Relaxed structures: Pm-3m TmTl(110) on Pm-3m HoMg(110)

2 cells of TmTl(110) on 2 of HoMg(110), with [1-1-1] along [1-11]; the film is strained by +1.5% and +1.5% in the plane and −1.4% along its normal. The learned potential PET-MAD placed the film on the substrate, for up to three pairs of terminations. DFT then relaxed up to 6 Å on each side of the interface, with the rest of the substrate held and the rest of the film rigid, and the same atoms of each slab alone.

The interface (10 Ho, 10 Mg, 10 Tl and 10 Tm atoms), relaxed in r2SCAN+rVV10:
40
Lattice="3.7637 5.3226 0 -3.7637 5.3226 0 0 0 38.4" pbc="T T F"
Mg -1.883 7.974 7.114
Mg 1.88 7.974 7.114
Ho -0.001 5.312 7.27
Ho -0.001 10.634 7.27
Ho -0.005 2.66 9.796
Ho -0.005 7.982 9.796
Mg -1.882 5.323 9.882
Mg 1.882 5.323 9.882
Ho 0 0 12.525
Mg -1.882 2.661 12.525
Mg 1.882 2.661 12.525
Ho 0 5.323 12.525
Ho 0.003 2.647 15.232
Mg -1.88 5.306 15.203
Mg 1.883 5.307 15.203
Ho 0.002 7.969 15.231
Ho 0.003 5.306 17.834
Ho 0.003 10.628 17.833
Mg -1.879 7.969 17.855
Mg 1.885 7.968 17.852
Tl -1.88 5.287 20.369
Tl 1.887 5.282 20.369
Tm 0.003 2.633 20.536
Tm 0.005 7.952 20.536
Tm 0.005 5.295 23.059
Tl -1.876 7.959 23.107
Tl 1.887 7.965 23.107
Tm 0.003 10.618 23.059
Tm 0.005 2.587 25.675
Tl -1.877 5.248 25.675
Tl 1.887 5.248 25.675
Tm 0.005 7.91 25.675
Tm 0.002 5.253 28.318
Tl -1.878 7.918 28.328
Tl 1.885 7.918 28.328
Tm 0.002 10.576 28.318
Tm -0.003 2.597 30.993
Tm -0.003 7.919 30.993
Tl -1.884 5.257 31.105
Tl 1.879 5.257 31.105

The strained slab of Pm-3m TmTl(110) alone (10 Tl and 10 Tm atoms), relaxed in r2SCAN+rVV10:
20
Lattice="3.7637 5.3226 0 -3.7637 5.3226 0 0 0 24" pbc="T T F"
Tl -1.905 5.399 6.71
Tl 1.92 5.398 6.709
Tm 0.007 2.739 6.835
Tm 0.008 7.989 6.838
Tm 0.007 5.235 9.448
Tl -1.884 7.882 9.428
Tl 1.899 7.881 9.428
Tm 0.007 10.536 9.427
Tm 0.008 2.513 12.01
Tl -1.874 5.175 12.01
Tl 1.89 5.175 12.01
Tm 0.008 7.836 12.01
Tm 0.005 5.179 14.653
Tl -1.875 7.844 14.664
Tl 1.888 7.844 14.664
Tm 0.005 10.502 14.653
Tm 0 2.523 17.328
Tm 0 7.845 17.328
Tl -1.881 5.183 17.44
Tl 1.882 5.183 17.44
